Relaxed structures from a DFT study of Mg on Ga's site at the threading edge (a-type) dislocation in GaN (P63mc)

They can include metastable forms and reference structures, such as a clean host or a free molecule. Learned potentials proposed many of the starting structures, and made any amorphous part.

The defect in the dipole's cell (Ga339MgN340, charge +1), relaxed in r2SCAN:
680
Lattice="27.1054 0 -0.0001 1.511 27.6512 -0.0001 0 0 10.3674" pbc="T T T"
Ga 4.132 4.713 0.01
Ga 7.857 4.731 0.011
Ga 17.973 9.803 0
Ga 21.075 9.768 0
Ga 24.168 9.846 0.002
Ga 14.909 9.943 0
Ga 27.198 10.044 0.003
Ga 11.895 10.132 0.002
Ga 3.006 10.391 0.002
Ga 8.979 10.434 0.002
Ga 5.991 10.627 0.001
Ga 19.519 12.537 0.002
Ga 22.581 12.559 0.003
Ga 16.496 12.69 0
Ga 25.59 12.762 0.001
Ga 13.502 12.896 0
Ga 1.444 13.061 0
Ga 10.53 13.131 0.001
Ga 4.449 13.286 0.003
Ga 7.52 13.307 0.003
Ga 21.039 15.247 0.006
Ga 18.052 15.416 0.002
Ga 24.021 15.46 0.003
Ga 15.078 15.662 0
Ga 26.983 15.766 0.001
Ga 12.082 15.866 0.001
Ga 2.894 15.983 0.002
Ga 9.051 16.025 0.002
Ga 5.97 16.067 0.002
Ga 19.642 18.082 0.012
Ga 22.422 18.101 0.012
Ga 16.724 18.411 0.008
Ga 25.338 18.473 0.008
Ga 13.7 18.607 0.002
Ga 1.272 18.687 0.003
Ga 4.378 18.802 0.001
Ga 7.509 18.822 0.001
Ga 10.626 18.752 0.001
Ga 18.788 21.14 0.01
Ga 23.273 21.165 0.01
N 5.208 7.797 1.937
N 6.786 7.809 1.938
N 17.977 9.814 1.945
N 21.079 9.776 1.944
N 24.174 9.856 1.944
N 14.904 9.954 1.947
N 11.874 10.146 1.946
N 27.216 10.053 1.945
N 3.038 10.378 1.928
N 8.942 10.422 1.928
N 5.989 10.655 1.914
N 19.527 12.557 1.937
N 22.575 12.578 1.937
N 16.504 12.704 1.941
N 25.584 12.774 1.94
N 13.509 12.916 1.944
N 1.437 13.068 1.938
N 10.534 13.139 1.939
N 4.438 13.298 1.933
N 7.527 13.319 1.934
N 21.038 15.288 1.924
N 18.049 15.428 1.934
N 24.022 15.47 1.933
N 15.085 15.684 1.944
N 26.974 15.782 1.941
N 12.089 15.882 1.942
N 2.885 15.993 1.94
N 9.06 16.035 1.941
N 5.97 16.073 1.941
N 19.575 18.107 1.915
N 22.486 18.124 1.915
N 16.694 18.438 1.944
N 25.364 18.496 1.943
N 13.686 18.622 1.944
N 1.284 18.697 1.943
N 4.383 18.804 1.944
N 7.511 18.824 1.945
N 10.625 18.76 1.944
N 18.591 21.15 1.94
N 23.463 21.171 1.94
N 15.492 21.299 1.948
N 26.58 21.341 1.947
N 12.316 21.449 1.949
N 2.679 21.485 1.949
N 19.521 1.532 1.96
N 16.189 1.591 1.964
N 22.862 1.577 1.964
N 12.815 1.749 1.963
N 26.254 1.728 1.962
N 2.563 1.911 1.966
N 9.42 1.927 1.966
N 5.995 2.089 1.975
N 17.88 4.279 1.958
N 21.166 4.265 1.957
N 24.477 4.337 1.96
N 14.583 4.374 1.96
N 0.735 4.496 1.965
N 11.238 4.538 1.966
N 4.171 4.707 1.978
N 7.815 4.728 1.979
N 19.524 7.008 1.952
N 22.737 7.029 1.952
N 16.32 7.074 1.953
N 25.963 7.144 1.954
N 13.114 7.214 1.955
N 2.103 7.361 1.952
N 9.883 7.415 1.953
N 9.115 21.539 1.951
N 5.899 21.553 1.951
N 17.512 23.882 1.971
N 24.559 23.897 1.971
N 14.133 24.063 1.959
N 27.96 24.082 1.959
N 4.201 24.224 1.958
N 10.807 24.212 1.958
N 7.508 24.27 1.958
N 19.349 26.462 1.969
N 22.716 26.462 1.969
N 15.936 26.639 1.962
N 26.145 26.638 1.962
N 2.446 26.815 1.961
N 12.552 26.816 1.961
N 5.833 26.969 1.964
N 9.179 26.969 1.965
N 21.031 23.627 2.071
Ga 19.911 19.935 2.499
Ga 22.146 19.952 2.498
Ga 17.852 0.667 2.586
Ga 21.191 0.666 2.586
Ga 14.474 0.825 2.59
Ga 24.583 0.821 2.59
Ga 0.886 0.997 2.592
Ga 11.088 1.001 2.592
Ga 4.307 1.166 2.592
Ga 7.682 1.168 2.592
Ga 16.218 3.435 2.59
Ga 19.52 3.375 2.589
Ga 22.83 3.419 2.59
Ga 12.885 3.584 2.592
Ga 26.182 3.56 2.593
Ga 2.478 3.741 2.601
Ga 9.505 3.76 2.6
Ga 5.996 3.957 2.607
Ga 17.908 6.119 2.59
Ga 21.135 6.103 2.59
Ga 14.686 6.214 2.591
Ga 24.374 6.173 2.591
Ga 0.525 6.326 2.594
Ga 11.454 6.373 2.594
Ga 3.797 6.51 2.608
Ga 8.198 6.533 2.608
Ga 19.52 8.844 2.593
Ga 16.402 8.913 2.594
Ga 22.651 8.864 2.594
Ga 25.758 8.978 2.596
Ga 13.325 9.057 2.596
Ga 1.698 9.187 2.603
Ga 10.296 9.249 2.602
Ga 4.606 9.574 2.61
Ga 7.385 9.592 2.61
Ga 17.979 11.644 2.593
Ga 21.058 11.602 2.593
Ga 24.133 11.686 2.594
Ga 14.946 11.797 2.593
Ga 27.152 11.897 2.594
Ga 11.948 12 2.594
Ga 3.006 12.208 2.597
Ga 8.977 12.252 2.597
Ga 5.989 12.423 2.601
Ga 19.511 14.371 2.592
Ga 22.577 14.392 2.592
Ga 16.498 14.536 2.591
Ga 25.584 14.605 2.591
Ga 13.525 14.766 2.591
Ga 1.438 14.903 2.593
Ga 10.532 14.975 2.592
Ga 4.447 15.109 2.596
Ga 7.509 15.13 2.596
Ga 21.037 17.082 2.578
Ga 18.054 17.245 2.589
Ga 24.019 17.287 2.589
Ga 15.129 17.532 2.592
Ga 26.94 17.621 2.593
Ga 12.116 17.722 2.59
Ga 2.862 17.82 2.593
Ga 5.953 17.898 2.592
Ga 9.054 17.863 2.592
Ga 16.982 20.267 2.59
Ga 25.083 20.319 2.59
Ga 13.859 20.457 2.584
Ga 28.222 20.524 2.585
Ga 4.308 20.634 2.587
Ga 10.693 20.592 2.587
Ga 7.505 20.655 2.588
Ga 19.195 22.932 2.596
Ga 22.871 22.95 2.596
Ga 15.768 23.126 2.58
Ga 26.312 23.164 2.581
Ga 2.562 23.315 2.585
Ga 12.435 23.282 2.585
Ga 5.865 23.387 2.587
Ga 9.145 23.374 2.587
Ga 21.031 25.521 2.59
Ga 17.604 25.718 2.582
Ga 24.467 25.731 2.582
Ga 14.208 25.897 2.587
Ga 27.883 25.913 2.587
Ga 4.167 26.062 2.588
Ga 7.507 26.111 2.589
Ga 10.839 26.052 2.588
N 17.911 6.127 4.544
N 21.13 6.113 4.544
N 14.706 6.218 4.544
N 24.354 6.182 4.544
N 0.455 6.324 4.543
N 11.528 6.366 4.544
N 3.571 6.493 4.53
N 8.429 6.514 4.53
N 19.517 8.841 4.537
N 16.401 8.905 4.537
N 22.647 8.861 4.537
N 13.338 9.042 4.538
N 25.747 8.968 4.536
N 1.668 9.166 4.537
N 10.329 9.223 4.538
N 4.542 9.54 4.513
N 7.452 9.557 4.513
N 17.968 11.628 4.532
N 21.058 11.591 4.532
N 24.144 11.67 4.532
N 14.937 11.781 4.535
N 27.162 11.88 4.535
N 11.941 11.978 4.537
N 3.007 12.194 4.527
N 8.978 12.237 4.528
N 5.99 12.377 4.518
N 19.5 14.344 4.523
N 22.591 14.365 4.523
N 16.494 14.525 4.53
N 25.592 14.595 4.53
N 13.517 14.746 4.536
N 1.446 14.889 4.532
N 10.523 14.959 4.533
N 4.454 15.086 4.529
N 7.501 15.108 4.53
N 21.039 17.009 4.497
N 18.085 17.243 4.52
N 23.991 17.287 4.52
N 15.15 17.516 4.537
N 26.921 17.61 4.536
N 12.121 17.708 4.538
N 2.856 17.808 4.536
N 5.949 17.888 4.536
N 9.05 17.85 4.536
N 24.934 20.304 4.549
N 13.906 20.45 4.546
N 28.178 20.521 4.545
N 4.294 20.636 4.543
N 10.704 20.59 4.544
N 7.503 20.657 4.543
N 2.559 23.331 4.549
N 12.437 23.293 4.55
N 5.864 23.401 4.548
N 9.144 23.387 4.548
N 17.844 0.703 4.555
N 21.198 0.704 4.555
N 14.469 0.853 4.554
N 24.588 0.855 4.553
N 0.89 1.032 4.556
N 11.083 1.03 4.556
N 4.314 1.205 4.562
N 7.675 1.205 4.562
N 19.52 3.398 4.55
N 22.832 3.445 4.551
N 16.215 3.457 4.551
N 12.886 3.604 4.553
N 26.181 3.586 4.553
N 2.475 3.767 4.563
N 9.509 3.782 4.564
N 5.996 4.027 4.58
N 20.247 19.857 4.553
N 21.815 19.869 4.552
N 17.135 20.25 4.55
N 19.195 22.938 4.582
N 22.873 22.958 4.581
N 15.775 23.13 4.551
N 26.305 23.172 4.55
N 21.032 25.59 4.581
N 17.6 25.743 4.553
N 24.472 25.76 4.553
N 14.205 25.921 4.553
N 27.886 25.942 4.552
N 4.172 26.092 4.554
N 7.506 26.134 4.553
N 10.833 26.078 4.554
Ga 4.881 7.719 5.101
Ga 7.115 7.736 5.102
Ga 16.19 1.612 5.18
Ga 19.521 1.551 5.181
Ga 22.858 1.601 5.18
Ga 12.822 1.766 5.182
Ga 26.246 1.751 5.182
Ga 2.555 1.929 5.184
Ga 9.428 1.941 5.183
Ga 5.996 2.111 5.182
Ga 17.883 4.289 5.18
Ga 21.162 4.277 5.18
Ga 14.594 4.383 5.179
Ga 24.464 4.35 5.179
Ga 0.709 4.503 5.179
Ga 11.265 4.54 5.178
Ga 4.123 4.723 5.189
Ga 7.866 4.742 5.189
Ga 19.522 7.009 5.18
Ga 22.72 7.031 5.18
Ga 16.335 7.072 5.18
Ga 25.911 7.143 5.18
Ga 13.168 7.209 5.179
Ga 1.945 7.35 5.186
Ga 10.045 7.401 5.186
Ga 17.974 9.803 5.183
Ga 21.074 9.768 5.184
Ga 24.166 9.847 5.185
Ga 14.912 9.943 5.183
Ga 27.193 10.045 5.186
Ga 11.899 10.133 5.185
Ga 3.008 10.381 5.184
Ga 8.975 10.424 5.184
Ga 5.991 10.588 5.175
Ga 19.519 12.537 5.185
Ga 22.581 12.559 5.185
Ga 16.497 12.691 5.183
Ga 25.588 12.764 5.184
Ga 13.504 12.898 5.183
Ga 1.442 13.062 5.184
Ga 10.531 13.13 5.184
Ga 4.45 13.277 5.186
Ga 7.518 13.298 5.186
Ga 21.039 15.248 5.181
Ga 18.053 15.418 5.181
Ga 24.019 15.463 5.182
Ga 15.08 15.665 5.183
Ga 26.98 15.77 5.184
Ga 12.083 15.868 5.185
Ga 2.894 15.981 5.186
Ga 9.05 16.022 5.186
Ga 5.97 16.064 5.185
Ga 19.648 18.095 5.167
Ga 22.416 18.113 5.168
Ga 16.732 18.42 5.185
Ga 25.329 18.482 5.185
Ga 13.703 18.609 5.184
Ga 1.27 18.689 5.185
Ga 4.377 18.802 5.184
Ga 7.508 18.821 5.184
Ga 10.627 18.752 5.184
Ga 18.852 21.121 5.177
Ga 23.208 21.144 5.177
Ga 15.575 21.294 5.176
Ga 26.501 21.342 5.176
Ga 2.654 21.493 5.18
Ga 9.119 21.545 5.181
Ga 12.341 21.451 5.18
Ga 5.893 21.561 5.181
Ga 21.032 23.712 5.201
Ga 17.522 23.902 5.181
Ga 24.55 23.921 5.181
Ga 14.143 24.08 5.179
Ga 27.95 24.104 5.179
Ga 4.198 24.244 5.18
Ga 10.809 24.228 5.18
Ga 7.507 24.284 5.181
Ga 19.346 26.496 5.183
Ga 22.719 26.498 5.183
Ga 15.944 26.661 5.181
Ga 26.137 26.665 5.181
Ga 2.442 26.841 5.182
Ga 12.555 26.837 5.181
Ga 5.835 26.99 5.181
Ga 9.177 26.988 5.181
N 19.521 1.53 7.146
N 16.187 1.592 7.145
N 22.863 1.578 7.145
N 12.814 1.748 7.146
N 26.255 1.728 7.146
N 17.88 4.278 7.141
N 21.166 4.264 7.141
N 24.477 4.336 7.143
N 14.582 4.374 7.143
N 0.735 4.495 7.148
N 11.238 4.537 7.148
N 19.524 7.007 7.136
N 22.737 7.029 7.136
N 16.32 7.074 7.137
N 25.963 7.144 7.139
N 13.115 7.214 7.14
N 2.104 7.359 7.146
N 9.882 7.413 7.146
N 17.976 9.812 7.129
N 21.079 9.775 7.128
N 24.175 9.855 7.128
N 14.904 9.955 7.131
N 11.874 10.146 7.131
N 27.216 10.053 7.129
N 3.037 10.379 7.115
N 8.942 10.423 7.115
N 5.989 10.659 7.092
N 19.526 12.552 7.12
N 22.576 12.574 7.12
N 16.505 12.705 7.125
N 25.582 12.775 7.124
N 13.509 12.916 7.128
N 1.436 13.069 7.123
N 10.534 13.139 7.124
N 4.437 13.3 7.116
N 7.528 13.321 7.117
N 21.038 15.273 7.103
N 18.054 15.427 7.116
N 24.017 15.471 7.115
N 15.087 15.685 7.127
N 26.97 15.784 7.125
N 12.091 15.882 7.126
N 2.884 15.994 7.123
N 9.06 16.036 7.124
N 5.97 16.074 7.124
N 19.595 18.091 7.095
N 22.464 18.111 7.095
N 16.704 18.437 7.124
N 25.354 18.495 7.123
N 13.691 18.622 7.127
N 1.28 18.697 7.126
N 4.381 18.804 7.128
N 7.511 18.824 7.128
N 10.626 18.76 7.128
N 18.644 21.13 7.116
N 23.413 21.152 7.116
N 15.503 21.301 7.129
N 26.57 21.344 7.129
N 12.32 21.448 7.133
N 2.676 21.485 7.133
N 9.116 21.539 7.134
N 5.899 21.553 7.134
N 17.497 23.882 7.141
N 24.574 23.898 7.141
N 14.13 24.064 7.14
N 27.963 24.082 7.139
N 4.201 24.224 7.141
N 10.807 24.212 7.141
N 7.508 24.27 7.141
N 19.338 26.465 7.147
N 22.728 26.465 7.147
N 15.935 26.638 7.146
N 26.147 26.637 7.145
N 2.447 26.816 7.145
N 12.551 26.817 7.145
N 5.833 26.969 7.148
N 9.179 26.969 7.148
N 2.564 1.912 7.151
N 9.419 1.928 7.152
N 5.995 2.088 7.159
N 4.171 4.71 7.161
N 7.816 4.73 7.161
N 5.214 7.8 7.152
N 6.779 7.811 7.153
N 21.031 23.635 7.19
Ga 17.847 0.671 7.778
Ga 21.196 0.67 7.778
Ga 14.473 0.825 7.774
Ga 24.584 0.822 7.774
Ga 0.887 0.998 7.776
Ga 11.087 1.002 7.776
Ga 4.308 1.167 7.774
Ga 7.682 1.169 7.774
Ga 16.217 3.436 7.774
Ga 19.52 3.375 7.774
Ga 22.831 3.42 7.774
Ga 12.884 3.585 7.775
Ga 26.184 3.561 7.775
Ga 2.481 3.746 7.78
Ga 9.502 3.765 7.779
Ga 5.996 3.959 7.782
Ga 17.908 6.118 7.774
Ga 21.135 6.102 7.774
Ga 14.685 6.214 7.774
Ga 24.375 6.173 7.775
Ga 0.529 6.326 7.772
Ga 11.451 6.373 7.771
Ga 3.824 6.526 7.773
Ga 8.171 6.549 7.774
Ga 19.519 8.842 7.777
Ga 16.401 8.912 7.777
Ga 22.651 8.863 7.777
Ga 25.759 8.977 7.779
Ga 13.325 9.056 7.778
Ga 1.7 9.186 7.781
Ga 10.294 9.247 7.781
Ga 4.611 9.56 7.764
Ga 7.38 9.578 7.763
Ga 17.978 11.641 7.777
Ga 21.058 11.599 7.777
Ga 24.134 11.684 7.778
Ga 14.946 11.798 7.777
Ga 27.152 11.897 7.777
Ga 11.948 12 7.776
Ga 3.007 12.207 7.776
Ga 8.976 12.251 7.776
Ga 5.989 12.423 7.775
Ga 19.509 14.361 7.777
Ga 22.578 14.383 7.777
Ga 16.499 14.536 7.775
Ga 25.583 14.605 7.775
Ga 13.526 14.766 7.775
Ga 1.437 14.904 7.776
Ga 10.532 14.976 7.775
Ga 4.446 15.11 7.778
Ga 7.509 15.131 7.778
Ga 21.037 17.045 7.773
Ga 18.05 17.235 7.774
Ga 24.021 17.279 7.774
Ga 15.131 17.531 7.775
Ga 26.937 17.621 7.776
Ga 12.118 17.722 7.774
Ga 2.859 17.82 7.776
Ga 5.953 17.899 7.775
Ga 9.055 17.863 7.775
Ga 19.828 19.849 7.766
Ga 22.231 19.869 7.765
Ga 16.976 20.263 7.771
Ga 25.088 20.315 7.771
Ga 13.861 20.456 7.768
Ga 28.22 20.523 7.769
Ga 4.306 20.634 7.771
Ga 10.695 20.592 7.77
Ga 7.505 20.655 7.771
Ga 19.131 22.928 7.797
Ga 22.935 22.948 7.797
Ga 15.755 23.129 7.771
Ga 26.325 23.167 7.771
Ga 2.564 23.316 7.769
Ga 12.432 23.282 7.769
Ga 5.866 23.387 7.77
Ga 9.145 23.374 7.77
Ga 21.032 25.567 7.795
Ga 17.598 25.72 7.776
Ga 24.474 25.732 7.776
Ga 14.206 25.898 7.772
Ga 27.886 25.914 7.772
Ga 4.168 26.063 7.772
Ga 7.507 26.111 7.772
Ga 10.838 26.052 7.772
N 17.833 0.719 9.742
N 21.21 0.72 9.741
N 14.465 0.856 9.737
N 24.592 0.858 9.737
N 0.893 1.036 9.739
N 11.08 1.034 9.74
N 4.315 1.207 9.745
N 7.675 1.207 9.745
N 19.52 3.402 9.734
N 16.211 3.463 9.735
N 22.836 3.45 9.735
N 12.882 3.607 9.736
N 26.184 3.588 9.736
N 2.481 3.776 9.746
N 9.502 3.791 9.746
N 17.91 6.129 9.728
N 21.131 6.115 9.728
N 14.7 6.22 9.727
N 24.359 6.184 9.727
N 0.467 6.322 9.724
N 11.515 6.364 9.724
N 3.631 6.502 9.718
N 8.367 6.523 9.719
N 19.517 8.841 9.721
N 16.399 8.905 9.721
N 22.649 8.861 9.721
N 13.333 9.042 9.721
N 25.752 8.968 9.72
N 1.68 9.166 9.72
N 10.318 9.223 9.721
N 4.564 9.558 9.69
N 7.432 9.577 9.69
N 17.968 11.629 9.716
N 21.059 11.591 9.716
N 24.145 11.67 9.716
N 14.936 11.78 9.718
N 27.165 11.878 9.718
N 11.937 11.976 9.721
N 3.013 12.193 9.709
N 8.973 12.238 9.71
N 5.99 12.394 9.697
N 19.501 14.345 9.707
N 22.59 14.366 9.707
N 16.493 14.524 9.713
N 25.593 14.593 9.713
N 13.515 14.743 9.719
N 1.449 14.886 9.715
N 10.521 14.958 9.717
N 4.453 15.091 9.712
N 7.502 15.113 9.713
N 21.039 17.012 9.685
N 18.084 17.242 9.701
N 23.992 17.285 9.701
N 15.145 17.51 9.719
N 26.926 17.604 9.718
N 12.119 17.707 9.721
N 2.858 17.808 9.719
N 5.95 17.89 9.719
N 9.05 17.851 9.72
N 20.236 19.862 9.711
N 21.825 19.875 9.71
N 17.113 20.23 9.725
N 24.956 20.284 9.724
N 13.898 20.447 9.727
N 28.185 20.518 9.726
N 4.296 20.636 9.726
N 10.702 20.59 9.727
N 7.503 20.657 9.726
N 19.079 22.907 9.73
N 22.989 22.931 9.729
N 15.749 23.13 9.738
N 26.332 23.172 9.737
N 2.566 23.332 9.733
N 12.429 23.294 9.733
N 5.865 23.402 9.732
N 9.143 23.387 9.732
N 17.597 25.746 9.741
N 21.033 25.671 9.727
N 24.476 25.762 9.741
N 14.201 25.924 9.737
N 27.89 25.945 9.736
N 4.173 26.094 9.738
N 7.506 26.136 9.737
N 10.831 26.08 9.738
N 5.996 4.03 9.761
Mg 21.031 23.668 10.334
Ga 16.187 1.616 10.365
Ga 19.521 1.551 10.36
Ga 22.862 1.606 10.365
Ga 12.821 1.768 10.365
Ga 26.247 1.752 10.365
Ga 2.557 1.933 10.366
Ga 9.426 1.945 10.366
Ga 5.996 2.11 10.366
Ga 17.881 4.29 10.363
Ga 21.163 4.278 10.363
Ga 14.591 4.385 10.363
Ga 24.467 4.353 10.364
Ga 0.711 4.501 10.365
Ga 11.263 4.538 10.364
Ga 19.522 7.01 10.364
Ga 22.722 7.032 10.364
Ga 16.332 7.073 10.363
Ga 25.916 7.144 10.364
Ga 13.163 7.21 10.363
Ga 1.946 7.348 10.366
Ga 10.044 7.4 10.366
Ga 4.798 7.805 10.358
Ga 7.198 7.825 10.359
Ga 15.561 21.293 10.364
Ga 26.514 21.341 10.364
Ga 2.658 21.493 10.364
Ga 9.118 21.545 10.365
Ga 12.337 21.451 10.364
Ga 5.893 21.561 10.365
Ga 17.506 23.894 10.365
Ga 24.565 23.914 10.365
Ga 14.132 24.081 10.365
Ga 27.96 24.106 10.365
Ga 4.201 24.245 10.364
Ga 10.806 24.229 10.364
Ga 7.507 24.285 10.365
Ga 19.367 26.498 10.357
Ga 22.698 26.5 10.357
Ga 15.945 26.662 10.365
Ga 26.136 26.667 10.365
Ga 2.443 26.844 10.365
Ga 12.554 26.84 10.365
Ga 5.835 26.991 10.365
Ga 9.177 26.989 10.365
